Relaxed structures: amorphous SiO2/HfO2 with an oxide layer of 50% Ta and 50% Tm

Each slab has the added oxide between SiO2 below and HfO2 above. Learned potentials melted, quenched and relaxed it. DFT then relaxed only its middle, for up to 12 steps.

A slab (Hf24O112Si24Ta4Tm4), relaxed in r2SCAN:
168
Lattice="10.5 0 0 0 10.5 0 0 0 30" pbc="T T F"
O 1.498 8.148 5.456
O 4.139 8.991 5.586
O 9.318 9.075 5.558
O 6.758 9.815 5.825
O 3.448 6.298 5.876
Si 2.994 7.885 6.059
Si 0.307 8.926 6.247
O 0.81 10.486 6.35
Si 5.265 9.789 6.512
Si 8.231 9.89 6.484
O 5.073 0.924 6.686
O 8.931 0.849 6.875
O 4.364 3.748 6.917
O 0.397 2.699 7.128
Si 3.603 5.219 7.137
Si 0.012 1.104 7.239
Si 4.455 2.186 7.523
O 2.082 4.79 7.567
O 2.952 1.601 7.722
O 2.825 8.132 7.667
O 10.45 8.149 7.665
O 5.263 8.869 7.889
O 8.076 9.159 7.917
Si 1.056 3.74 8.237
O 4.382 6.175 8.244
O 8.307 6.559 8.336
Si 4.171 7.804 8.525
Si 9.045 8.014 8.495
O 0.596 0.721 8.737
O 5.297 2.321 8.922
O 6.665 4.502 9.037
O 10.365 4.466 9.043
Si 2.056 1.378 9.055
O 1.799 2.917 9.464
Si 7.431 5.85 9.545
O 2.89 0.412 10.045
O 7.522 0.409 10.025
Si 5.813 3.458 10.017
O 3.99 8.433 10.018
O 9.268 8.482 10.026
O 6.525 7.041 10.096
O 9.184 2.556 10.323
Si 9.637 4.101 10.434
Tm 6.557 9.104 10.454
O 8.45 5.193 10.653
O 1.401 8.875 10.69
Si 2.891 9.45 10.742
Si 8.026 1.599 10.94
O 4.846 4.073 11.127
O 6.773 2.652 11.155
Si 10.42 8.445 11.192
O 10.484 6.901 11.551
O 0.155 4.282 11.668
O 3.592 9.598 12.184
O 8.497 1.091 12.418
O 7.243 9.244 12.355
O 9.921 9.401 12.369
Si 0.414 5.663 12.458
O 2 5.871 12.724
Si 8.509 10.037 12.912
Tm 5.669 3.592 13.135
O 2.164 0.95 13.287
Si 2.902 10.017 13.608
O 9.968 5.655 13.765
O 2.006 3.68 13.941
Si 2.726 5.158 13.977
O 7.443 4.705 14.141
O 1.947 8.761 14.06
Si 2.624 2.217 14.224
O 4.244 2.28 14.248
O 4.325 4.992 14.169
Si 8.565 5.799 14.536
O 8.628 9.96 14.547
O 6.911 2.33 14.601
O 8.022 7.306 14.659
O 3.888 10.027 14.907
O 2.417 6.112 15.271
O 4.654 7.502 15.551
O 2.192 1.755 15.713
Ta 2.949 8.169 15.659
Ta 7.407 3.424 15.937
Ta 8.592 8.68 15.917
O 8.853 5.253 16.103
O 10.172 7.397 16.125
Tm 4.325 1.43 16.437
Hf 4.23 5.663 16.482
O 6.128 4.888 16.584
O 6.878 8.865 16.837
O 2.328 9.551 16.907
Tm 0.922 0.769 17.037
O 8.89 2.758 17.002
O 9.699 9.798 17.02
O 6.135 2.535 17.11
O 3.547 3.785 17.093
Si 9.653 6.265 17.177
O 2.933 7.163 17.379
O 8.659 7.293 18.049
O 5.232 0.252 18.197
O 10.494 5.285 18.195
O 2.983 1.282 18.276
O 0.772 2.524 18.556
Hf 6.014 3.989 18.616
O 7.856 4.931 18.647
O 4.652 5.61 18.602
Ta 6.212 9.228 18.569
O 0.77 7.662 18.732
Hf 2.462 8.707 18.804
Hf 2.705 3.326 18.878
Hf 9.351 3.484 18.877
O 7.942 10.027 18.905
O 0.837 10.184 18.906
O 4.487 8.436 19.047
Hf 9.714 8.915 19.064
O 7.418 2.619 19.444
O 4.649 2.859 19.577
O 6.556 7.689 19.945
Hf 4.188 0.934 20.064
Hf 0.824 6.193 20.153
Hf 7.967 6.226 20.186
Hf 4.644 6.701 20.227
Hf 7.929 0.953 20.316
Hf 0.906 1.125 20.3
O 2.207 4.708 20.293
O 2.661 7.238 20.346
O 9.641 2.12 20.391
O 9.56 7.442 20.523
O 9.624 4.841 20.633
O 2.704 10.054 20.58
O 6.042 10.436 20.601
O 2.55 2.14 20.66
O 6.131 5.128 20.652
O 9.629 10.154 20.739
O 0.857 0.807 22.315
O 4.342 0.799 22.31
O 7.861 0.801 22.315
O 0.858 6.056 22.31
O 4.358 6.052 22.313
O 7.84 6.055 22.315
O 0.852 3.533 22.513
O 4.351 3.523 22.497
O 7.846 3.529 22.503
O 0.857 8.779 22.502
O 4.355 8.775 22.504
O 7.858 8.779 22.512
Hf 2.605 4.646 22.794
Hf 6.097 4.648 22.798
Hf 9.599 4.644 22.795
Hf 2.605 9.897 22.796
Hf 6.104 9.89 22.794
Hf 9.608 9.898 22.802
Hf 0.853 2.06 23.899
Hf 4.349 2.059 23.891
Hf 7.849 2.062 23.893
Hf 0.857 7.312 23.893
Hf 4.354 7.309 23.897
Hf 7.853 7.308 23.899
O 2.601 0.768 24.271
O 6.099 0.768 24.258
O 9.607 0.77 24.273
O 2.606 3.211 24.322
O 6.096 3.209 24.322
O 9.595 3.209 24.321
O 2.606 6.019 24.265
O 6.099 6.016 24.276
O 9.602 6.019 24.262
O 2.604 8.461 24.323
O 6.103 8.459 24.324
O 9.609 8.459 24.325

A slab (Hf24O112Si24Ta4Tm4), relaxed in r2SCAN:
168
Lattice="10.5 0 0 0 10.5 0 0 0 30" pbc="T T F"
O 9.98 6.447 5.428
O 8.835 9.25 5.448
O 1.002 4.284 5.774
O 8.344 1.584 5.855
Si 9.176 7.733 6.066
O 4.013 0.08 6.229
O 3.7 4.014 6.191
O 8.813 4.104 6.169
O 5.351 8.254 6.222
O 2.123 1.965 6.294
Si 10.143 5.045 6.268
O 7.734 7.048 6.258
Si 8.335 0.041 6.377
O 6.27 3.27 6.439
Si 2.203 3.553 6.599
Si 7.845 2.907 6.69
O 1.362 9.98 6.653
O 6.756 10.362 6.716
O 5.545 5.747 6.809
Si 5.262 9.753 6.845
Si 2.582 0.539 6.882
Si 6.294 7.138 6.939
Si 5.084 4.227 7.007
O 10.095 8.07 7.363
O 9.394 0.018 7.632
Si 0.196 9.522 7.718
O 10.331 5.324 7.87
O 1.98 3.914 8.187
O 7.871 2.614 8.305
O 4.989 9.603 8.432
O 2.798 0.661 8.481
O 6.611 7.559 8.486
O 4.756 4.007 8.577
Si 0.583 4.335 8.917
O 10.26 2.956 9.09
O 0.914 9.46 9.167
Si 5.335 8.171 9.263
O 4.35 6.766 9.394
Si 8.811 2.474 9.587
Si 4.69 5.132 9.781
Si 2.07 10.49 9.801
O 0.852 5.35 10.125
O 8.793 0.979 10.212
O 3.076 9.393 10.502
O 8.265 3.564 10.624
O 6.077 5.032 10.585
O 3.488 4.767 10.787
O 5.594 8.646 10.767
O 1.609 0.977 10.999
Tm 1.872 6.864 11.001
Si 6.914 3.905 11.413
O 6.046 2.547 11.639
Si 4.334 9.28 11.571
Si 8.961 0.659 11.812
O 1.536 3.465 11.868
O 4.803 0.189 12.148
Si 2.954 4.169 12.25
O 9.762 9.825 12.17
O 9.942 1.886 12.282
Si 1.077 1.957 12.264
O 0.604 7.669 12.326
O 7.477 0.55 12.442
O 3.716 8.046 12.434
Si 6.013 1.238 12.625
O 7.416 4.58 12.775
O 2.681 5.738 12.867
O 3.805 3.207 13.128
Si 10.278 8.694 13.244
Si 3.511 6.952 13.656
O 1.48 1.718 13.807
O 8.94 8.115 13.965
O 5.682 1.494 14.162
O 4.95 6.481 14.162
O 0.693 9.336 14.43
O 8.325 2.447 14.465
Ta 8.126 4.304 14.505
O 2.653 7.637 14.779
Tm 3.614 1.828 14.916
O 7.374 6.174 14.911
O 9.908 4.454 14.952
O 3.036 10.308 15.191
Tm 10.472 2.451 15.356
O 3.957 4.503 15.43
Si 2.043 9.068 15.363
Ta 7.791 8.058 15.493
O 7.205 9.79 15.544
O 6.686 4.048 15.834
Ta 5.593 5.647 15.796
Tm 6.996 1.389 15.971
O 1.955 2.878 16.431
O 6.107 7.351 16.641
O 5.019 1.944 16.755
O 8.999 1.959 16.848
O 8.981 7.781 16.821
O 1.698 8.665 16.878
Ta 2.933 4.454 16.985
O 1.84 5.875 17.227
O 4.64 5.599 17.56
O 7.032 0.88 18.424
Hf 1.617 7.55 18.533
O 3.436 3.474 18.626
O 3.438 0.798 18.664
O 0.144 0.924 18.693
Hf 5.286 1.948 18.726
O 6.989 3.328 18.669
O 0.183 3.407 18.69
O 6.998 8.733 18.671
O 10.492 8.784 18.747
Hf 8.849 2.129 18.801
Hf 5.483 7.349 18.776
Hf 8.792 7.645 18.826
O 3.628 8.225 18.757
Hf 1.803 1.945 19.067
O 7.379 6.187 19.085
O 10.211 6.279 19.153
O 2.067 5.843 19.909
Hf 6.918 4.585 20.161
Hf 0.249 4.691 20.151
O 5.172 5.883 20.207
Hf 3.553 9.834 20.151
Hf 0.055 10.064 20.242
Hf 7.019 10.069 20.171
O 5.28 0.592 20.321
Hf 3.602 4.696 20.301
O 8.757 0.729 20.352
O 8.824 3.7 20.546
O 1.83 0.626 20.579
O 5.25 3.313 20.61
O 1.788 8.605 20.574
O 5.349 8.585 20.633
O 1.861 3.337 20.684
O 8.76 8.633 20.668
O 0.049 4.517 22.303
O 3.548 4.516 22.307
O 7.052 4.521 22.309
O 0.054 9.767 22.316
O 3.563 9.77 22.314
O 7.059 9.771 22.319
O 0.054 1.993 22.498
O 3.554 1.994 22.504
O 7.055 1.997 22.511
O 0.054 7.246 22.502
O 3.554 7.247 22.502
O 7.054 7.247 22.509
Hf 1.803 3.111 22.788
Hf 5.303 3.112 22.795
Hf 8.806 3.112 22.792
Hf 1.805 8.362 22.797
Hf 5.306 8.364 22.801
Hf 8.806 8.366 22.802
Hf 0.056 0.53 23.894
Hf 3.555 0.528 23.896
Hf 7.056 0.53 23.9
Hf 0.052 5.776 23.887
Hf 3.55 5.776 23.888
Hf 7.053 5.777 23.893
O 1.802 1.68 24.319
O 5.302 1.679 24.324
O 8.809 1.681 24.321
O 1.801 4.487 24.257
O 5.301 4.487 24.262
O 8.803 4.488 24.261
O 1.803 6.926 24.317
O 5.3 6.926 24.324
O 8.805 6.927 24.322
O 1.808 9.738 24.266
O 5.306 9.74 24.27
O 8.806 9.739 24.274

A slab (Hf24O112Si24Ta4Tm4), relaxed in r2SCAN:
168
Lattice="10.5 0 0 0 10.5 0 0 0 30" pbc="T T F"
O 6.786 10.088 5.47
O 1.712 0.873 5.599
O 9.535 0.22 5.675
O 4.285 0.281 5.663
O 4.627 8.132 5.729
O 7.779 2.079 6.029
O 3.583 2.873 6.022
O 4.343 5.45 5.977
O 2.183 6.984 6.045
Si 5.308 9.598 6.081
Si 8.001 0.454 6.208
Si 3.167 1.306 6.231
Si 0.483 0.132 6.41
Si 3.774 6.914 6.441
O 9.868 6.897 6.354
O 8.024 4.979 6.621
O 0.832 9.074 6.684
Si 4.42 4.039 6.805
Si 0.841 7.464 6.833
Si 7.532 3.424 6.953
O 5.934 3.531 7.012
Si 8.569 6.41 7.244
O 7.524 7.674 7.486
O 5.565 9.463 7.678
O 7.997 10.326 7.737
O 3.092 1.121 7.836
O 0.487 0.898 7.857
O 3.866 6.94 8.086
Si 7.041 9.083 8.239
O 8.294 2.97 8.305
O 3.903 4.361 8.319
O 1.005 6.893 8.357
Si 1.804 0.98 8.802
O 9.058 6.115 8.754
Si 3.947 5.738 9.192
Si 10.444 6.472 9.534
O 1.941 10.126 9.662
O 1.622 2.22 9.808
Si 8.256 2.46 9.822
O 6.831 8.915 9.829
O 5.385 5.844 9.972
O 9.336 1.243 10.125
O 6.836 1.683 10.23
O 2.868 5.863 10.361
O 0.456 5.235 10.47
O 10.331 7.751 10.553
O 4.271 9.543 10.649
O 8.536 3.61 10.86
Si 2.787 9.993 11.032
Si 5.765 9.063 11.053
Si 1.753 2.188 11.421
Si 1.827 5.157 11.36
Si 5.785 6.107 11.541
Si 9.592 1.001 11.7
O 2.77 0.957 11.78
Si 6.711 1.255 11.79
O 2.301 3.653 11.789
Si 0.304 8.604 11.835
O 5.587 7.695 11.856
O 1.911 8.938 11.9
O 7.218 5.688 12.04
O 9.935 9.954 11.95
O 6.346 10.211 12.032
O 0.338 1.928 12.184
O 4.677 5.241 12.427
O 8.211 1.465 12.513
O 5.608 2.222 12.461
O 1.716 5.944 12.761
Tm 8.258 4.098 12.85
O 0.072 7.822 13.239
Ta 4.98 3.706 13.48
O 9.803 5.201 13.569
Si 0.44 6.272 13.733
O 6.527 4.045 14.305
O 3.558 3.373 14.584
O 9.091 8.857 15.212
O 0.717 6.543 15.295
O 0.18 0.367 15.485
Tm 1.008 8.699 15.469
O 5.762 7.626 15.638
Ta 7.687 7.649 15.674
O 10.329 3.078 15.808
O 8.341 6.073 16.213
O 7.815 0.87 16.372
Si 0.46 1.734 16.372
O 4.38 5.356 16.461
O 2.899 8.168 16.536
Hf 3.444 3.437 16.628
Tm 10.268 4.927 16.782
O 2.01 1.919 16.867
O 4.833 2.129 16.872
Ta 9.101 10.216 16.862
Ta 4.424 7.077 16.958
O 1.876 4.777 17.171
O 7.688 8.661 17.195
O 0.335 8.999 17.391
O 10.256 1.147 17.765
Tm 6.391 1.469 18.03
O 8.851 4.175 18.498
O 5.766 6.969 18.453
O 5.554 9.967 18.565
O 0.617 6.659 18.712
O 3.247 6.857 18.698
O 3.323 3.384 18.847
O 6.158 3.509 18.81
Hf 1.77 8.464 18.778
O 8.356 10.28 18.774
O 2.7 10.32 18.862
O 0.737 3.396 18.98
O 8.284 6.964 19.043
Hf 1.914 1.713 19.094
Hf 7.19 5.19 19.123
Hf 1.854 5.071 19.211
Hf 7.04 8.661 19.227
O 5.533 1.47 20.175
O 0.305 8.794 20.151
Hf 4.352 10.296 20.237
Hf 4.728 3.313 20.333
Hf 9.672 3.418 20.286
Hf 9.796 6.929 20.342
Hf 9.551 0.023 20.422
O 0.459 1.41 20.427
Hf 4.46 6.881 20.412
O 5.669 5.242 20.54
O 0.34 5.163 20.677
O 3.023 8.515 20.705
O 5.6 8.569 20.661
O 3.12 1.657 20.764
O 8.432 1.737 20.776
O 8.3 5.038 20.818
O 3.137 5.193 20.804
O 8.332 8.728 20.854
O 4.244 3.396 22.457
O 9.495 3.392 22.453
O 4.245 6.895 22.456
O 9.494 6.891 22.454
O 4.244 10.393 22.456
O 9.494 10.39 22.454
O 6.965 6.891 22.649
O 6.965 10.392 22.649
O 1.716 3.392 22.652
O 6.967 3.391 22.651
O 1.717 6.894 22.651
O 1.716 10.394 22.652
Hf 2.829 1.643 22.94
Hf 8.079 1.642 22.936
Hf 2.829 5.145 22.94
Hf 8.08 5.142 22.936
Hf 2.83 8.644 22.939
Hf 8.079 8.642 22.937
Hf 0.242 3.391 24.04
Hf 5.494 3.392 24.041
Hf 0.242 6.891 24.04
Hf 5.493 6.891 24.04
Hf 0.243 10.391 24.041
Hf 5.493 10.391 24.041
O 4.195 1.645 24.414
O 9.445 1.644 24.412
O 4.195 5.148 24.416
O 9.445 5.143 24.413
O 4.196 8.645 24.415
O 9.445 8.642 24.412
O 1.387 1.641 24.464
O 6.638 1.641 24.462
O 1.386 5.142 24.462
O 6.638 5.141 24.462
O 1.387 8.642 24.464
O 6.638 8.641 24.46

A slab (Hf24O112Si24Ta4Tm4), relaxed in r2SCAN:
168
Lattice="10.5 0 0 0 10.5 0 0 0 29" pbc="T T F"
O 10.209 9.089 5.136
O 7.659 10.104 5.126
O 9.969 1.146 5.224
O 5.818 1.536 5.241
O 5.078 9.391 5.201
O 4.571 6.675 5.317
O 2.568 8.235 5.336
O 1.618 2.688 5.487
Si 6.171 0 5.702
O 4.926 4.071 5.688
O 2.42 5.132 5.728
Si 9.177 10.267 5.657
Si 4.148 8.184 5.791
O 7.561 3.459 5.876
Si 1.2 8.951 5.85
O 1.77 10.483 5.862
Si 0.911 1.338 5.993
Si 6.017 2.934 6.08
Si 4.015 5.354 6.105
Si 1.333 4.062 6.321
O 10.188 4.301 6.328
Si 8.727 3.839 6.965
O 0.701 8.116 7.154
O 6.209 0.022 7.332
O 9.097 10.41 7.297
O 4.386 8.223 7.413
O 0.667 1.459 7.592
O 5.759 2.565 7.651
O 4.184 5.686 7.714
O 1.819 3.884 7.843
O 8.077 5.046 7.826
O 8.884 2.545 7.938
Si 9.695 1.157 8.182
Si 5.887 1.155 8.442
Si 4.749 7.035 8.474
O 6.361 6.863 8.684
Si 0.97 7.788 8.689
O 1.126 6.176 8.947
O 4.404 0.813 9.018
Si 1.358 4.588 9.22
Si 7.493 5.827 9.162
O 2.199 8.658 9.222
O 10.211 8.303 9.494
O 10.056 0.572 9.594
O 6.86 1.253 9.776
O 0.034 3.788 9.809
O 4.159 7.298 9.977
O 6.945 4.725 10.22
O 8.39 6.747 10.175
O 2.536 4.365 10.302
Si 3.838 0.774 10.523
Si 3.056 8.351 10.557
O 2.562 1.732 10.732
Si 9.257 7.979 10.734
O 3.671 9.758 11.027
Si 9.762 0.195 11.116
O 8.653 9.47 11.056
Si 10.108 3.229 11.311
Si 6.516 1.492 11.378
Si 2.462 3.207 11.437
O 4.932 1.342 11.55
O 9.45 1.74 11.603
Si 7.437 4.39 11.732
O 2.14 7.903 11.815
O 9.044 4.299 11.857
O 0.512 10.05 11.944
O 6.849 2.926 12.008
O 0.987 3.246 12.122
O 10.078 7.584 12.088
O 7.181 0.434 12.408
O 3.508 3.489 12.6
Si 0.823 8.538 12.585
O 6.963 5.397 12.903
O 1.617 5.259 14.079
O 0.999 8.723 14.166
Ta 7.167 0.453 14.304
Ta 2.818 3.954 14.395
O 1.881 2.32 14.597
O 5.013 6.855 14.565
O 5.545 1.283 14.69
Ta 6.31 5.498 14.685
O 4.771 4.263 14.755
Tm 3.234 0.532 14.904
O 6.857 9.275 14.892
O 8.715 1.144 15.042
O 7.112 4.1 15.819
O 7.209 6.76 15.815
O 3.97 9.392 15.914
Tm 0.74 5.52 16.019
Hf 5.462 8.161 16.012
Tm 0.044 1.88 16.082
O 1.457 0.174 16.215
O 9.882 7.167 16.201
Hf 0.804 8.718 16.249
Tm 5.405 2.818 16.281
O 2.629 4.24 16.332
O 9.835 3.925 16.388
O 2.113 7.254 16.514
O 3.661 1.608 16.616
O 4.68 6.859 17.474
Hf 8.318 7.407 17.503
Hf 8.235 3.626 17.621
O 6.74 8.68 17.696
O 9.811 9.185 17.712
O 6.762 2.2 17.809
O 1.412 2.294 17.919
O 9.385 1.829 17.981
Hf 2.761 0.595 18.098
O 4.867 3.947 18.061
O 1.341 5.527 18.139
O 7.517 5.558 18.145
O 1.877 9.042 18.171
Hf 2.832 3.883 18.36
Ta 2.98 7.159 18.353
O 4.651 0.135 18.63
O 3.513 2.172 19.326
Hf 5.717 5.5 19.331
O 9.448 7.213 19.276
O 9.393 3.984 19.354
O 3.579 5.589 19.367
Hf 5.554 1.968 19.456
Hf 0.112 2.244 19.474
O 3.917 8.288 19.491
Hf 0.286 8.938 19.456
Hf 5.732 9.121 19.48
Hf 0.055 5.576 19.66
O 1.075 0.367 19.855
O 1.427 7.304 20.014
O 6.525 7.275 20.03
O 6.691 0.343 20.094
O 1.395 3.831 20.054
O 6.506 3.785 20.059
O 0.168 2.071 21.675
O 5.419 2.074 21.679
O 0.173 5.574 21.678
O 5.422 5.572 21.678
O 0.171 9.076 21.678
O 5.422 9.075 21.68
O 2.697 2.074 21.877
O 7.947 2.072 21.875
O 2.701 5.572 21.876
O 7.95 5.573 21.873
O 2.7 9.073 21.876
O 7.949 9.073 21.882
Hf 1.586 0.322 22.161
Hf 6.837 0.323 22.165
Hf 1.587 3.823 22.162
Hf 6.836 3.823 22.162
Hf 1.588 7.323 22.162
Hf 6.838 7.322 22.164
Hf 4.172 2.072 23.266
Hf 9.423 2.071 23.263
Hf 4.174 5.571 23.265
Hf 9.423 5.571 23.263
Hf 4.174 9.073 23.265
Hf 9.426 9.072 23.266
O 0.221 0.324 23.635
O 5.47 0.324 23.637
O 0.219 3.822 23.633
O 5.469 3.821 23.635
O 0.221 7.324 23.634
O 5.471 7.321 23.636
O 3.028 0.323 23.688
O 8.28 0.325 23.69
O 3.027 3.823 23.691
O 8.278 3.823 23.686
O 3.03 7.323 23.687
O 8.279 7.32 23.69

A slab (Hf24O112Si24Ta4Tm4), relaxed in r2SCAN:
168
Lattice="10.5 0 0 0 10.5 0 0 0 30" pbc="T T F"
O 7.376 3.233 5.242
O 6.539 0.26 5.65
Si 7.037 1.801 6.027
O 9.09 5.178 6.142
O 6.461 5.6 6.196
Si 7.638 4.477 6.283
O 8.537 1.467 6.555
O 10.352 9.984 6.612
O 4.227 7.091 6.656
O 6.605 8.215 6.715
O 0.634 2.072 6.835
O 5.668 2.308 6.767
O 10.481 7.232 6.87
Si 6.073 9.755 6.867
Si 5.798 6.813 7.025
O 4.453 9.65 7.004
Si 9.944 0.983 7.142
O 2.06 8.692 7.137
O 3.15 3.108 7.232
O 0.946 4.693 7.244
Si 10.15 5.696 7.268
Si 0.469 8.68 7.388
Si 3.575 8.362 7.474
Si 1.544 3.213 7.573
O 7.687 3.846 7.781
Si 4.573 2.698 7.893
O 6.627 10.364 8.283
O 5.784 6.479 8.633
O 9.738 0.863 8.742
O 4.537 1.378 8.849
O 5.279 3.87 8.808
O 9.519 5.755 8.761
O 0.088 8.867 8.97
O 3.736 7.984 9.063
O 1.504 2.949 9.161
Si 6.876 3.673 9.166
Si 5.978 0.838 9.414
O 7.056 2.119 9.679
Si 10.303 10.218 9.806
Si 4.825 7.036 9.864
O 7.505 4.738 10.216
Si 9.056 5.255 10.201
O 9.803 3.813 10.421
Si 0.912 3.379 10.585
O 1.077 10.416 10.696
O 3.903 6.104 10.826
O 5.983 7.672 10.799
O 8.951 10.216 10.798
O 5.848 0.184 10.856
O 1.802 4.588 11.049
O 9.493 6.3 11.323
Tm 8.804 2.078 11.62
O 0.603 2.225 11.623
Si 2.702 5.674 11.864
O 1.593 6.888 12.034
O 3.58 0.83 12.12
Si 4.978 0.118 12.25
Si 8.952 9.575 12.338
Si 0.024 6.961 12.428
Si 6.127 8.047 12.379
O 7.068 2.886 12.549
O 10.191 8.556 12.492
Tm 1.626 0.63 12.572
O 7.538 8.885 12.596
O 4.853 9.039 12.622
O 9.367 0.431 13.151
O 3.15 5.056 13.253
O 6.096 6.832 13.383
O 5.892 0.676 13.462
O 9.279 3.034 13.6
O 10.174 6.306 13.84
Si 7.697 3.092 13.995
O 1.362 2.168 14.22
O 4.046 2.032 14.849
Hf 10.142 1.651 14.916
Tm 2.666 3.807 14.905
O 7.527 1.777 15.1
O 7.252 4.183 15.063
Tm 6.209 5.971 15.224
Ta 5.562 1.186 15.252
O 0.499 10.428 15.523
O 1.025 4.91 15.808
Ta 10.333 6.273 15.774
O 8.343 6.408 15.943
O 0.748 7.852 15.925
O 4.507 4.781 16.046
O 5.4 9.966 15.955
O 9.694 2.708 16.46
O 3.167 8.46 16.565
Ta 1.486 9.472 16.795
O 5.71 2.59 16.88
Hf 7.854 2.809 17.109
O 6.056 7.228 17.074
O 2.721 0.418 17.246
O 3.033 3.037 17.19
Si 4.539 3.719 17.273
Ta 4.844 8.709 17.359
O 10.012 6.439 17.863
Hf 7.985 6.748 17.96
O 7.916 1.223 18.211
Si 2.74 1.723 18.219
O 7.799 4.416 18.282
O 0.671 9.399 18.424
O 5.24 9.997 18.621
O 4.77 4.461 18.731
O 7.953 8.558 18.772
O 1.348 1.766 19.016
O 4.149 7.803 19.023
O 4.077 1.842 19.121
O 1.299 4.5 19.355
Hf 0.335 6.171 19.703
O 7.946 6.266 19.912
O 1.782 7.427 20.029
Hf 7.995 1.02 20.136
Hf 4.7 6.117 20.055
O 9.288 2.554 20.342
Hf 7.947 4.188 20.411
Hf 4.693 9.314 20.426
O 6.612 2.51 20.48
Hf 0.904 3.039 20.522
Hf 0.919 9.145 20.47
Hf 4.468 3.155 20.606
Hf 7.937 8.175 20.709
O 5.877 7.654 20.828
O 9.906 7.73 20.794
O 2.804 9.961 20.924
O 9.579 10.312 20.924
O 6.074 4.931 21.015
O 9.837 4.927 21.041
O 3.333 5.143 20.962
O 6.511 10.211 20.978
O 2.722 2.547 21.199
O 8.039 3.797 22.647
O 1.037 9.043 22.65
O 4.545 9.044 22.648
O 8.036 9.045 22.65
O 1.042 3.792 22.653
O 4.537 3.792 22.652
O 1.038 1.068 22.85
O 4.542 1.068 22.843
O 8.04 1.073 22.834
O 1.042 6.317 22.845
O 4.54 6.32 22.841
O 8.039 6.32 22.843
Hf 2.79 5.203 23.137
Hf 6.288 5.204 23.132
Hf 9.789 5.206 23.133
Hf 2.789 10.455 23.133
Hf 6.292 10.452 23.132
Hf 9.787 10.455 23.133
Hf 1.039 2.541 24.237
Hf 4.541 2.537 24.234
Hf 8.039 2.539 24.229
Hf 1.04 7.789 24.233
Hf 4.541 7.789 24.232
Hf 8.038 7.79 24.234
O 2.789 3.831 24.611
O 6.288 3.83 24.603
O 9.788 3.833 24.604
O 2.79 9.082 24.602
O 6.289 9.081 24.608
O 9.784 9.082 24.605
O 2.791 1.39 24.66
O 6.294 1.388 24.657
O 9.785 1.391 24.66
O 2.791 6.641 24.66
O 6.288 6.639 24.66
O 9.789 6.641 24.659
